Relaxed point defects in KCNS (Pbcm)

Each is one defect in a periodic cell, named by the atoms that it adds and removes. Nearby atoms may have rearranged, and its site needn't be the most stable one. Unless it was free, the lattice is the bulk crystal's, which may come from another functional.

One interstitial K atom (C16K17N16S16, charge +1), loosely relaxed in r2SCAN:
65
Lattice="6.6985 -6.6636 7.5155 -6.6985 -6.6636 7.5155 6.6985 -6.6636 -7.5155" pbc="T T T"
N 5.953 -6.093 -5.716
K 5.379 -8.244 -3.897
N 5.721 -10.618 -2.622
S 3.997 -5.878 -1.959
S 2.706 -9.266 -1.862
S 2.642 -2.63 -1.912
K 6.139 -11.589 -0.059
K 1.326 -11.662 0.002
K 9.241 -11.669 0.016
K 5.235 -8.063 -0.023
K 1.266 -5.001 -0.012
N 7.443 -9.657 1.413
C 8.217 -8.768 1.587
N 0.742 -2.746 1.734
N 0.792 -9.462 1.838
C -1.616 -5.263 1.826
C 1.561 -1.889 1.789
S 2.683 -14.048 1.886
C 1.584 -8.578 1.874
S 2.664 -7.371 1.941
N -0.787 -6.111 1.899
N 5.99 -6.061 1.867
C 5.141 -5.231 1.888
S 3.994 -4.089 1.919
S 9.352 -14.061 2.046
C -1.469 -11.84 2.013
S 3.933 -10.656 2.17
C 4.958 -11.889 2.412
N 5.747 -12.774 2.457
K 1.332 -4.954 3.639
K 5.685 -8.388 3.656
K 1.29 -11.669 3.814
K 7.999 -11.688 3.847
K 5.36 -15.076 3.898
K -0.997 -8.248 3.871
C -1.776 -4.82 5.01
S 4.224 -6.035 5.22
S -2.804 -6.029 5.342
C 5.228 -18.121 5.512
S 2.63 -15.942 5.504
C 1.495 -14.787 5.614
C -1.561 -11.394 5.632
C 5.073 -11.403 5.648
N 5.898 -10.552 5.583
N 5.962 -17.215 5.731
C 8.274 -14.767 5.719
N 0.67 -13.938 5.685
N 7.445 -13.917 5.747
S 3.96 -12.581 5.718
N -0.716 -10.562 5.688
S 2.553 -9.081 5.706
C 1.522 -7.86 5.933
N 0.757 -6.958 6.087
K 5.386 -8.353 7.441
K 1.326 -11.658 7.516
K 5.394 -14.967 7.581
K -1.441 -8.509 7.561
S 2.56 -14.222 9.348
S 3.966 -10.755 9.263
N 0.682 -9.388 9.362
C 1.511 -8.545 9.442
S 4.235 -17.252 9.813
K 1.291 -11.636 11.236
C 1.56 -14.752 13.18
N 0.771 -13.865 13.211

One interstitial C atom (C17K16N16S16, charge +4), loosely relaxed in r2SCAN:
65
Lattice="6.6985 -6.6636 7.5155 -6.6985 -6.6636 7.5155 6.6985 -6.6636 -7.5155" pbc="T T T"
C 7.894 -7.883 -5.645
K 5.251 -8.325 -3.687
S 4.07 -5.817 -2.005
C 5.166 -11.372 -1.936
N 5.908 -10.446 -1.933
S 2.842 -8.981 -1.848
C 1.631 -7.903 -1.815
K 1.645 -11.502 -0.791
K 1.345 -4.819 -0.1
K 7.679 -11.758 -0.034
K 5.529 -8.255 -0.03
S 10.539 -10.839 1.688
N -0.651 -12.527 1.809
C 11.737 -11.771 1.764
S 9.328 -13.98 1.857
S 2.013 -13.07 1.883
N 5.68 -13.045 1.898
C 5.002 -12.076 1.9
C 0.586 -12.005 1.859
S 4.047 -10.754 1.899
N 0.725 -10.689 1.877
C 1.416 -9.67 1.892
N 7.512 -9.561 1.869
C 8.335 -8.707 1.881
S 2.007 -8.253 1.913
N -0.484 -6.06 1.888
N 5.842 -6.07 1.886
C -1.352 -5.246 1.887
C 5.013 -5.221 1.89
S 3.885 -4.048 1.89
N 0.818 -2.326 1.867
K 5.552 -15.163 3.819
K 7.805 -11.721 3.803
K 5.584 -8.271 3.789
K -1.287 -8.154 3.822
K 1.341 -4.818 3.869
K 1.591 -11.539 4.574
C -1.515 -11.306 5.506
N -0.693 -10.446 5.492
S -3.984 -9.245 5.525
S 2.837 -9 5.533
C 1.629 -7.919 5.544
N 0.752 -7.121 5.544
N 5.925 -10.483 5.649
S -2.53 -5.988 5.583
N 0.812 -13.931 5.655
N 7.454 -13.767 5.723
S 4.149 -12.659 5.664
C 5.171 -11.399 5.656
S 4.07 -5.829 5.731
C 5.198 -17.995 5.754
N 6.023 -17.139 5.791
C 1.623 -14.794 5.758
S 2.713 -15.989 5.892
K 5.238 -8.361 7.419
K 5.448 -14.783 7.451
K -1.16 -8.498 7.471
K 1.37 -11.76 7.727
S 2.783 -14.219 9.405
S 4.175 -10.785 9.403
N 0.88 -9.516 9.402
C 1.627 -8.595 9.391
K 1.357 -11.762 11.086
C 1.599 -14.737 13.142
N 0.771 -13.887 13.216

One interstitial C atom (C17K16N16S16, charge +3, atomic moments summing to 0.6 μB), loosely relaxed in r2SCAN:
65
Lattice="6.6985 -6.6636 7.5155 -6.6985 -6.6636 7.5155 6.6985 -6.6636 -7.5155" pbc="T T T"
C 5.058 -5.159 -5.662
C 7.952 -7.982 -5.645
K 5.319 -8.268 -3.687
S 2.787 -9.067 -2.055
C 5.182 -11.357 -1.938
N 5.939 -10.445 -1.94
S 4.043 -5.848 -1.916
K 1.619 -11.484 -0.769
K 7.804 -11.699 -0.06
K 1.34 -4.866 -0.072
K 5.476 -8.299 -0.027
S 10.572 -10.834 1.849
S 9.327 -13.965 1.868
S 2.053 -13.173 1.875
N 5.772 -13.003 1.883
N -0.648 -12.574 1.857
C 0.623 -12.065 1.872
C 5.075 -12.047 1.883
S 4.086 -10.758 1.883
N 0.804 -10.746 1.88
C 1.375 -9.671 1.882
N 7.504 -9.53 1.875
C 8.33 -8.679 1.88
S 1.92 -8.213 1.884
N 5.836 -6.093 1.877
N -0.558 -6.038 1.881
C -1.405 -5.204 1.882
C 5.014 -5.238 1.877
S 3.895 -4.055 1.875
N 0.842 -2.412 1.868
K 5.532 -15.117 3.814
K 7.83 -11.696 3.82
K 5.49 -8.3 3.782
K -1.275 -8.192 3.807
K 1.344 -4.865 3.83
K 1.599 -11.503 4.532
C 8.315 -14.616 5.612
C -1.539 -11.338 5.578
N -0.716 -10.482 5.554
S -3.984 -9.218 5.601
C 1.62 -7.958 5.648
N 0.769 -7.139 5.551
S -2.526 -5.965 5.581
C 5.166 -18.007 5.693
N 5.99 -17.152 5.726
S 2.715 -15.894 5.693
C 1.593 -14.723 5.69
N 0.766 -13.87 5.684
N 7.463 -13.8 5.722
S 4.163 -12.628 5.689
C 5.181 -11.363 5.685
N 5.943 -10.455 5.682
S 4.048 -5.852 5.655
S 2.784 -9.081 5.782
K 5.312 -8.28 7.432
K 5.422 -14.852 7.467
K -1.162 -8.449 7.465
K 1.37 -11.731 7.686
S 2.78 -14.193 9.402
S 4.153 -10.714 9.4
N 0.856 -9.483 9.397
C 1.61 -8.569 9.391
K 1.357 -11.732 11.109
C 1.592 -14.711 13.12
N 0.764 -13.859 13.125

N in place of one S atom (C16K16N17S15, charge -1), loosely relaxed in r2SCAN:
64
Lattice="6.6985 -6.6636 7.5155 -6.6985 -6.6636 7.5155 6.6985 -6.6636 -7.5155" pbc="T T T"
N 5.931 -6.137 -5.637
C 5.128 -5.264 -5.638
K 5.491 -8.384 -3.758
S 2.675 -9.268 -2.025
S 4.039 -5.914 -2.037
C 5.126 -11.403 -1.872
N 5.914 -10.519 -1.832
K 7.956 -11.569 -0.004
K 1.301 -11.516 0.061
K 4.988 -8.215 0.125
K 1.556 -5.363 0.143
S 2.625 -14.073 1.88
S 9.339 -14.042 1.878
N 5.953 -12.764 1.878
C 5.118 -11.921 1.879
S 3.964 -10.775 1.88
S 10.734 -10.725 1.876
N 7.321 -9.364 1.88
N 0.894 -9.312 1.884
C 8.185 -8.552 1.88
C 1.766 -8.423 1.878
N 2.632 -7.536 1.865
N -0.726 -6.076 1.879
N 5.991 -6.074 1.878
C -1.549 -5.223 1.879
C 5.169 -5.221 1.878
S 4.057 -4.037 1.878
N 0.817 -2.898 1.876
C 1.582 -1.992 1.878
K 4.998 -8.22 3.626
K 1.559 -5.38 3.599
K 1.299 -11.519 3.704
K -1.159 -8.364 3.691
K 5.359 -14.963 3.764
K 7.953 -11.574 3.755
C 8.264 -14.748 5.517
N 7.453 -13.882 5.539
N 5.963 -17.202 5.6
S 2.633 -15.929 5.592
C 1.532 -14.734 5.633
C -1.55 -11.397 5.603
C 5.129 -11.403 5.632
N 5.917 -10.519 5.59
S -2.662 -5.947 5.599
C 5.149 -18.06 5.671
N 0.728 -13.863 5.652
S 4.04 -12.611 5.679
N -0.736 -10.539 5.685
S -4.065 -9.265 5.678
N 0.754 -7.221 5.73
S 2.678 -9.267 5.777
C 1.566 -8.085 5.751
S 4.04 -5.914 5.785
K 1.325 -11.701 7.524
K 5.488 -8.382 7.516
K -1.337 -8.299 7.513
K 5.546 -15.028 7.585
S 2.669 -14.099 9.395
S 4.025 -10.711 9.395
N 0.727 -9.438 9.395
C 1.535 -8.568 9.394
K 1.324 -11.702 11.267
N 0.727 -13.864 13.136
C 1.531 -14.735 13.155

N in place of one K atom (C16K15N17S16, charge +2), loosely relaxed in r2SCAN:
64
Lattice="6.6985 -6.6636 7.5155 -6.6985 -6.6636 7.5155 6.6985 -6.6636 -7.5155" pbc="T T T"
C 5.052 -5.295 -5.553
N 5.791 -6.214 -5.471
K 5.363 -8.36 -3.77
S 3.931 -5.926 -1.904
N 5.941 -10.712 -1.729
S 2.654 -9.238 -1.745
C 5.028 -11.431 -1.578
N 2.865 -11.713 -0.018
K 8.249 -11.643 -0.003
K 5.493 -8.09 -0.038
K 1.214 -4.999 0.001
S 3.683 -10.928 1.2
C 5.023 -11.896 1.558
S 2.697 -14.097 1.769
N 5.935 -12.601 1.76
N 7.292 -9.422 1.839
S 2.801 -7.432 1.758
C 1.574 -1.939 1.833
S 10.714 -10.704 1.872
C 8.144 -8.592 1.884
C 1.619 -8.542 1.926
N 5.948 -6.026 1.854
C 5.104 -5.193 1.88
S 3.934 -4.065 1.922
N 0.753 -2.793 1.881
S 9.359 -14.108 1.989
N 0.766 -9.351 2.048
N -0.725 -6.175 1.966
C -1.547 -5.318 1.975
K 1.173 -11.707 3.624
K -1.321 -8.456 3.744
K 1.382 -5.116 3.737
K 5.398 -14.944 3.776
K 8.092 -11.543 3.768
K 5.393 -8.205 3.776
C 5.034 -18.015 5.54
N 5.766 -17.09 5.466
S 2.658 -15.862 5.462
C 1.514 -14.71 5.53
S 4.039 -12.519 5.537
C 5.154 -11.337 5.548
N 0.687 -13.859 5.575
N 7.463 -13.831 5.604
C -1.591 -11.467 5.638
N 5.971 -10.475 5.554
S 2.604 -9.198 5.582
C 1.447 -8.062 5.629
S 4.002 -5.943 5.626
C 8.257 -14.709 5.676
N -0.743 -10.637 5.655
N 0.596 -7.231 5.67
S -3.906 -9.237 5.787
S -3.009 -5.756 6.231
K 5.455 -15.109 7.522
K 1.404 -11.667 7.513
K -1.189 -8.577 7.545
K 5.427 -8.202 7.508
S 2.606 -14.122 9.453
S 4.026 -10.809 9.506
N 0.705 -9.464 9.45
C 1.526 -8.605 9.469
K 1.154 -11.609 11.403
N 0.779 -13.956 12.991
C 1.619 -14.778 13.123

N in place of one K atom (C16K15N17S16, charge -2), loosely relaxed in r2SCAN:
64
Lattice="6.6985 -6.6636 7.5155 -6.6985 -6.6636 7.5155 6.6985 -6.6636 -7.5155" pbc="T T T"
C 5.218 -5.199 -5.774
N 5.611 -6.291 -5.15
K 5.345 -8.456 -3.675
C 5.201 -11.46 -1.84
N 6.04 -10.618 -1.815
S 4.028 -5.974 -1.786
S 2.613 -9.328 -1.745
K 8.154 -11.64 0.027
K 5.397 -8.364 0.005
K 1.252 -5.009 -0.009
N -0.431 -11.972 0.966
S 2.682 -14.091 1.801
N 6.031 -12.72 1.843
C 5.191 -11.879 1.84
S 4.034 -10.751 1.819
S 2.797 -7.296 1.814
N 5.975 -6.091 1.835
C 5.176 -5.215 1.826
S 9.377 -14.149 1.902
S 10.637 -10.718 1.881
N 7.424 -9.384 1.869
C 8.237 -8.519 1.861
N -0.713 -6.108 1.902
C -1.534 -5.253 1.86
N 0.788 -2.829 1.945
C 1.601 -1.964 1.897
C 1.612 -8.374 2.091
N 0.73 -9.128 2.301
K 1.148 -11.695 3.364
K 5.377 -14.879 3.685
K 8.126 -11.65 3.735
K 5.306 -8.395 3.71
K -1.498 -8.37 3.76
K 1.337 -5.046 3.75
N 5.801 -17.2 5.203
S 2.704 -15.903 5.548
S 3.978 -5.985 5.5
C 1.561 -14.755 5.637
C 8.269 -14.761 5.636
N 7.474 -13.881 5.568
C 5.186 -11.436 5.62
N 6.004 -10.579 5.562
S 2.654 -9.313 5.583
C 1.551 -8.125 5.615
N 0.751 -7.249 5.65
N 0.723 -13.92 5.711
S 4.089 -12.626 5.7
C -1.566 -11.448 5.69
N -0.774 -10.567 5.68
S -3.992 -9.302 5.725
S -2.654 -5.925 5.655
K 1.335 -11.663 7.45
K 5.718 -15.557 7.534
K -1.285 -8.297 7.499
K 5.674 -7.899 7.586
S -2.628 -10.691 9.329
S 4.07 -10.72 9.311
N 0.703 -9.482 9.341
S 2.648 -14.001 9.35
C 1.53 -8.629 9.369
K 1.337 -11.657 11.365
N 0.719 -14.034 12.784
C -1.655 -11.433 12.855
C 1.564 -14.835 12.985

N in place of one K atom (C16K15N17S16, charge +1, atomic moments summing to 0.7 μB), loosely relaxed in r2SCAN:
64
Lattice="6.6985 -6.6636 7.5155 -6.6985 -6.6636 7.5155 6.6985 -6.6636 -7.5155" pbc="T T T"
C 5.043 -5.286 -5.564
N 5.779 -6.207 -5.478
K 5.333 -8.369 -3.757
S 3.974 -5.929 -1.907
N 5.94 -10.691 -1.752
S 2.66 -9.237 -1.818
C 5.039 -11.422 -1.59
N 2.866 -11.713 -0.02
K 8.232 -11.647 -0.003
K 5.444 -8.087 -0.033
K 1.272 -4.999 0.002
S 3.698 -10.932 1.203
C 5.024 -11.903 1.554
S 2.684 -14.092 1.837
N 5.927 -12.619 1.767
N 7.274 -9.433 1.842
S 2.788 -7.44 1.806
S 9.339 -14.08 1.949
S 10.713 -10.692 1.863
C 1.622 -8.562 1.944
C 8.132 -8.609 1.879
N 5.975 -6.033 1.863
C 5.13 -5.199 1.885
S 3.98 -4.06 1.913
N 0.752 -2.797 1.898
C 1.572 -1.941 1.867
N -0.732 -6.166 1.956
C -1.556 -5.311 1.97
N 0.762 -9.368 2.057
K 1.177 -11.713 3.637
K -1.331 -8.452 3.741
K 1.411 -5.108 3.722
K 5.364 -14.94 3.752
K 8.106 -11.548 3.785
K 5.378 -8.208 3.777
N 5.766 -17.098 5.479
S 2.64 -15.892 5.529
S 4.032 -12.529 5.536
C 5.036 -18.024 5.561
C 1.515 -14.728 5.561
C 8.265 -14.708 5.645
N 0.688 -13.877 5.589
N 7.46 -13.838 5.597
C -1.569 -11.46 5.63
C 5.141 -11.344 5.555
N -0.72 -10.63 5.646
N 5.96 -10.484 5.564
S 2.583 -9.184 5.597
C 1.433 -8.045 5.635
S 4.015 -5.961 5.645
S -3.921 -9.23 5.726
N 0.575 -7.221 5.668
S -2.981 -5.748 6.232
K 5.49 -15.095 7.52
K 1.413 -11.666 7.514
K -1.245 -8.576 7.541
K 5.483 -8.217 7.508
S 2.584 -14.134 9.439
N 0.7 -9.444 9.436
C 1.523 -8.588 9.449
S 4.027 -10.796 9.508
K 1.162 -11.598 11.39
N 0.776 -13.943 12.976
C 1.623 -14.76 13.095

N in place of one K atom (C16K15N17S16, charge -1, atomic moments summing to 0.7 μB), loosely relaxed in r2SCAN:
64
Lattice="6.6985 -6.6636 7.5155 -6.6985 -6.6636 7.5155 6.6985 -6.6636 -7.5155" pbc="T T T"
N 5.732 -6.218 -5.263
K 5.338 -8.503 -3.676
C 5.188 -11.46 -1.859
N 6.024 -10.614 -1.859
S 4.065 -5.956 -1.881
S 2.637 -9.274 -1.8
K 8.059 -11.659 -0.026
K 5.395 -8.363 -0.008
K 1.329 -5.012 -0.014
N -0.484 -12.248 0.975
S 2.648 -14.078 1.83
S 4.077 -10.739 1.837
S 10.683 -10.665 1.827
N 7.461 -9.423 1.841
S 2.716 -7.379 1.843
N 5.953 -6.116 1.831
C -1.531 -5.25 1.831
C 5.15 -5.243 1.837
S 4.058 -4.048 1.839
S 9.417 -14.098 1.879
N 6.02 -12.757 1.85
C 5.192 -11.903 1.853
C 8.263 -8.548 1.859
N -0.712 -6.108 1.85
N 0.759 -2.819 1.922
C 1.576 -1.954 1.899
C 1.55 -8.493 2.023
N 0.681 -9.281 2.172
K 1.371 -11.66 3.599
K 5.378 -14.905 3.689
K 8.077 -11.636 3.736
K 5.296 -8.361 3.673
K -1.41 -8.302 3.794
K 1.363 -5.039 3.754
N 7.407 -7.414 5.301
N 5.786 -17.125 5.387
C 5.051 -18.045 5.501
S 2.671 -15.891 5.602
C 1.549 -14.727 5.613
C 8.285 -14.714 5.616
N 0.722 -13.876 5.628
N 7.482 -13.839 5.567
C -1.524 -11.439 5.634
C 5.167 -11.429 5.649
N -0.717 -10.569 5.633
N 5.98 -10.565 5.641
C 1.573 -8.112 5.644
N 0.749 -7.258 5.643
S 4.007 -5.957 5.628
S 4.065 -12.616 5.663
S -3.972 -9.327 5.657
S 2.694 -9.281 5.652
S -2.668 -5.922 5.66
K 5.542 -15.121 7.496
K 1.321 -11.67 7.506
K -1.303 -8.318 7.511
K 5.577 -8.256 7.456
C 5.175 -18.466 9.206
S 4.057 -10.736 9.322
S 2.662 -14.02 9.395
N 0.749 -9.437 9.353
C 1.575 -8.585 9.37
K 1.302 -11.656 11.457
C 1.576 -14.865 12.973

N in place of one K atom (C16K15N17S16, charge -3, atomic moments summing to 0.7 μB), loosely relaxed in r2SCAN:
64
Lattice="6.6985 -6.6636 7.5155 -6.6985 -6.6636 7.5155 6.6985 -6.6636 -7.5155" pbc="T T T"
N 5.428 -6.344 -5.01
K 5.296 -8.451 -3.643
C 5.212 -11.482 -1.826
N 6.05 -10.642 -1.769
S 2.592 -9.35 -1.708
S 3.99 -5.965 -1.651
K 5.403 -8.367 0.022
K 1.189 -5.014 -0.004
K 8.261 -11.616 0.061
N -0.448 -11.742 0.779
C -1.337 -11.985 1.695
S 2.687 -14.108 1.806
N 6.039 -12.695 1.825
C 5.192 -11.861 1.831
S 4.019 -10.748 1.823
S 2.815 -7.253 1.795
N 5.964 -6.065 1.816
C 5.168 -5.186 1.809
S 9.391 -14.186 1.936
S 10.621 -10.734 1.887
N 7.366 -9.325 1.875
C 8.194 -8.475 1.867
C -1.535 -5.245 1.9
C 1.618 -1.99 1.913
N -0.702 -6.087 1.964
N 0.82 -2.868 1.964
C 1.646 -8.326 2.153
N 0.781 -9.078 2.425
K 1.025 -11.733 3.254
K 5.393 -14.841 3.672
K 8.255 -11.636 3.71
K -1.585 -8.479 3.692
K 5.311 -8.398 3.719
K 1.32 -5.07 3.775
N 5.772 -17.209 5.031
S 3.976 -5.995 5.444
S 2.708 -15.902 5.496
N 7.498 -13.872 5.539
N 6.039 -10.614 5.478
C 1.554 -14.774 5.641
C 8.274 -14.767 5.633
C 5.2 -11.45 5.556
S 2.665 -9.31 5.607
S -2.641 -5.949 5.627
S 4.08 -12.616 5.669
N -0.804 -10.571 5.742
C 1.566 -8.121 5.651
N 0.768 -7.243 5.691
N 0.711 -13.948 5.758
C -1.601 -11.449 5.78
S -4.011 -9.297 5.8
K 1.322 -11.66 7.426
K 5.872 -15.866 7.545
K -1.27 -8.283 7.488
K 5.751 -7.696 7.646
S -2.635 -10.665 9.313
S 4.066 -10.718 9.317
N 0.68 -9.481 9.298
S 2.6 -13.954 9.352
C 1.517 -8.635 9.352
K 1.348 -11.65 11.336
N 0.731 -14.031 12.748
C -1.672 -11.441 12.738
C 1.562 -14.835 12.991

N in place of one C atom (C15K16N17S16, charge +1), loosely relaxed in r2SCAN:
64
Lattice="6.6985 -6.6636 7.5155 -6.6985 -6.6636 7.5155 6.6985 -6.6636 -7.5155" pbc="T T T"
N 6.026 -6.088 -5.637
C 5.213 -5.221 -5.636
K 5.335 -8.327 -3.742
N 5.927 -10.543 -1.85
C 5.105 -11.398 -1.838
S 4.031 -5.95 -1.81
S 2.627 -9.239 -1.714
K 1.22 -4.882 -0.051
K 1.332 -11.785 -0.044
K 8.033 -11.711 0
K 5.509 -8.377 -0.014
S 2.711 -14.103 1.879
S 9.384 -14.097 1.879
N 5.91 -12.73 1.878
C 5.097 -11.867 1.879
S 3.985 -10.684 1.879
N 7.489 -9.511 1.879
N 0.951 -9.205 1.86
C 8.273 -8.62 1.879
N 1.717 -8.353 1.87
S 2.734 -7.186 1.877
N -0.657 -6.211 1.877
N 5.947 -6.171 1.88
C -1.481 -5.353 1.878
C 5.127 -5.313 1.88
S 3.999 -4.151 1.883
N 0.72 -2.754 1.879
C 1.564 -1.919 1.879
K 5.385 -15.01 3.745
K 1.334 -11.786 3.8
K 8.033 -11.712 3.758
K 5.51 -8.38 3.775
K -1.475 -8.277 3.837
K 1.215 -4.881 3.809
S 2.625 -9.24 5.469
C 1.513 -8.063 5.519
N 0.694 -7.204 5.549
C 5.131 -18.09 5.612
N 5.943 -17.224 5.65
S 2.665 -15.952 5.629
C 1.563 -14.765 5.633
N 0.749 -13.902 5.639
S 3.992 -12.573 5.583
C 5.105 -11.399 5.598
N -0.754 -10.56 5.62
N 5.928 -10.544 5.612
S -4.033 -9.287 5.642
S 4.031 -5.951 5.565
N 7.393 -13.868 5.727
C -1.566 -11.425 5.658
S -2.706 -5.91 5.69
C 8.213 -14.726 5.755
K 5.222 -14.943 7.434
K 1.317 -11.643 7.503
K -1.313 -8.347 7.528
K 5.336 -8.326 7.5
S 4.119 -17.355 9.395
S 2.63 -14.054 9.394
S 4.114 -10.831 9.394
N 0.74 -9.46 9.393
C 1.569 -8.61 9.394
K 1.319 -11.642 11.284
N 0.748 -13.903 13.149
C 1.563 -14.766 13.154

S in place of one N atom (C16K16N15S17, charge +1), loosely relaxed in r2SCAN:
64
Lattice="6.6985 -6.6636 7.5155 -6.6985 -6.6636 7.5155 6.6985 -6.6636 -7.5155" pbc="T T T"
N 6.044 -6.065 -5.639
C 5.224 -5.206 -5.638
K 5.333 -8.318 -3.744
N 5.947 -10.534 -1.86
C 5.12 -11.385 -1.843
S 2.636 -9.24 -1.767
S 4.032 -5.948 -1.812
K 1.383 -11.882 -0.114
K 8.042 -11.704 -0.003
K 5.501 -8.38 -0.008
K 1.242 -4.898 -0.041
S 2.713 -14.111 1.88
S 9.402 -14.057 1.878
N 5.956 -12.761 1.878
C 5.139 -11.899 1.878
S 4.021 -10.724 1.878
N 7.485 -9.498 1.878
S 0.642 -9.43 1.874
C 8.272 -8.609 1.879
C 1.746 -8.339 1.879
S 2.818 -7.235 1.888
N 5.925 -6.156 1.879
N -0.681 -6.124 1.878
C -1.517 -5.278 1.878
C 5.13 -5.273 1.879
S 4.02 -4.092 1.879
N 0.711 -2.755 1.878
C 1.559 -1.924 1.879
K 5.406 -15.012 3.749
K 8.042 -11.706 3.761
K 5.502 -8.382 3.767
K 1.24 -4.896 3.798
K 1.376 -11.873 3.863
K -1.536 -8.204 3.889
S 2.635 -9.24 5.523
C 1.52 -8.063 5.548
C 5.139 -18.088 5.614
N 5.952 -17.223 5.647
S 2.675 -15.962 5.619
S 4 -12.555 5.575
C 5.121 -11.386 5.599
N -0.747 -10.559 5.629
N 5.949 -10.536 5.62
N 0.702 -7.202 5.563
S 4.033 -5.948 5.567
C 1.565 -14.783 5.654
C 8.217 -14.727 5.725
N 0.747 -13.923 5.681
N 7.399 -13.866 5.711
C -1.56 -11.424 5.66
S -4.022 -9.298 5.652
S -2.699 -5.891 5.694
K 5.155 -14.86 7.378
K 1.303 -11.632 7.509
K -1.293 -8.347 7.525
K 5.334 -8.317 7.501
S 4.121 -17.344 9.394
S 2.632 -14.043 9.395
S 4.053 -10.779 9.394
N 0.766 -9.429 9.393
C 1.588 -8.572 9.393
K 1.302 -11.631 11.28
C 1.565 -14.783 13.133
N 0.747 -13.924 13.106

S in place of one K atom (C16K15N16S17, charge +1), loosely relaxed in r2SCAN:
64
Lattice="6.6985 -6.6636 7.5155 -6.6985 -6.6636 7.5155 6.6985 -6.6636 -7.5155" pbc="T T T"
C 5.035 -5.266 -5.383
N 5.81 -6.16 -5.319
K 5.268 -8.345 -3.606
C 5.273 -11.433 -1.875
N 6.059 -10.543 -1.851
S 3.982 -5.857 -1.842
S 2.718 -9.307 -1.723
S 0.927 -12.816 -0.25
K 8.098 -11.575 0.01
K 5.392 -8.305 0.005
K 1.285 -5.137 -0.03
S 2.21 -13.673 1.125
C 1.33 -1.723 1.529
S 3.917 -10.88 1.661
C 5.024 -12.049 1.81
S 2.73 -7.379 1.83
N -0.688 -6.106 1.844
C 5.052 -5.088 1.824
N 0.76 -2.708 1.802
S 9.314 -14.045 1.937
N 5.84 -12.907 1.919
C 1.598 -8.54 1.926
N 5.842 -5.97 1.859
C -1.515 -5.257 1.874
S 10.674 -10.706 2.038
N 0.754 -9.365 2.015
N 7.357 -9.434 1.964
C 8.188 -8.584 1.96
K 5.167 -8.481 3.64
K 7.833 -11.785 3.715
K 1.244 -11.578 3.736
K -1.196 -8.257 3.727
K 1.391 -5.015 3.738
K 5.509 -15.068 3.813
S -4.01 -9.303 5.353
C 5.183 -18.159 5.529
N 6.002 -17.302 5.502
S 2.736 -15.872 5.528
C 1.597 -14.716 5.577
N 0.762 -13.874 5.609
N 7.49 -13.942 5.621
S 4.134 -12.557 5.64
N -0.775 -10.495 5.641
C -4.881 -8.052 5.646
C 1.617 -8.079 5.631
N 0.872 -7.157 5.621
S -2.504 -5.973 5.601
S 4.072 -6.017 5.568
C 8.321 -14.791 5.684
C -1.594 -11.354 5.655
C 5.201 -11.34 5.674
N 5.996 -10.455 5.695
S 2.631 -9.344 5.659
K 5.505 -15.19 7.523
K 1.314 -11.738 7.532
K -1.044 -8.317 7.48
K 5.071 -8.338 7.579
S -2.755 -10.556 9.291
S 4.065 -10.748 9.431
N 0.786 -9.508 9.407
C 1.564 -8.612 9.425
S 2.616 -14.082 9.469
K 1.467 -11.547 11.332
N 1.143 -13.725 13.381

S in place of one K atom (C16K15N16S17, charge -1), loosely relaxed in r2SCAN:
64
Lattice="6.6985 -6.6636 7.5155 -6.6985 -6.6636 7.5155 6.6985 -6.6636 -7.5155" pbc="T T T"
C 4.99 -5.287 -5.472
N 5.704 -6.214 -5.304
K 5.38 -8.452 -3.665
C 5.206 -11.429 -1.899
N 6.035 -10.576 -1.85
S 4.131 -6.025 -1.861
S 2.936 -2.968 -1.925
S 2.627 -9.236 -1.784
K 8.047 -11.642 -0.025
K 5.395 -8.356 0.027
K 1.331 -5.027 -0.002
S 2.681 -14.106 1.826
N 5.988 -12.739 1.791
C 5.174 -11.873 1.84
S 10.676 -10.694 1.839
N -0.743 -6.096 1.832
C -1.565 -5.241 1.845
S 4.062 -4.057 1.84
S 9.337 -14.08 1.906
S 4.066 -10.701 1.893
N 7.427 -9.4 1.911
C 8.243 -8.538 1.933
S 2.722 -7.354 1.867
N 5.982 -6.101 1.925
C 5.166 -5.239 1.886
N 0.739 -2.802 1.886
C 1.572 -1.953 1.865
C 1.56 -8.482 1.976
N 0.688 -9.276 2.07
K 1.303 -11.68 3.483
K 5.32 -14.841 3.664
K 7.994 -11.664 3.708
K 1.304 -4.994 3.728
K -1.355 -8.35 3.777
K 5.364 -8.268 3.799
N 5.581 -17.018 5.34
C 4.855 -17.949 5.413
S 3.848 -5.895 5.521
S 2.665 -15.816 5.63
C 8.269 -14.686 5.616
N 7.462 -13.813 5.559
C -1.435 -11.531 5.606
N -0.617 -10.672 5.575
S 2.675 -9.279 5.607
C 1.552 -8.114 5.619
N 0.723 -7.264 5.63
S -2.624 -5.91 5.567
C 1.529 -14.667 5.652
N 0.692 -13.826 5.668
S 4.113 -12.534 5.684
C 5.193 -11.326 5.672
N 5.99 -10.445 5.661
C -4.695 -8.362 5.897
N -5.357 -7.422 6.154
K -1.331 -8.342 7.448
K 5.53 -15.101 7.484
K 1.349 -11.669 7.488
K 5.308 -8.238 7.622
N 0.678 -9.416 9.291
C 1.506 -8.568 9.343
S 4.029 -10.721 9.374
S 2.648 -14.018 9.48
K 1.309 -11.427 11.28
S 0.532 -12.723 13.986
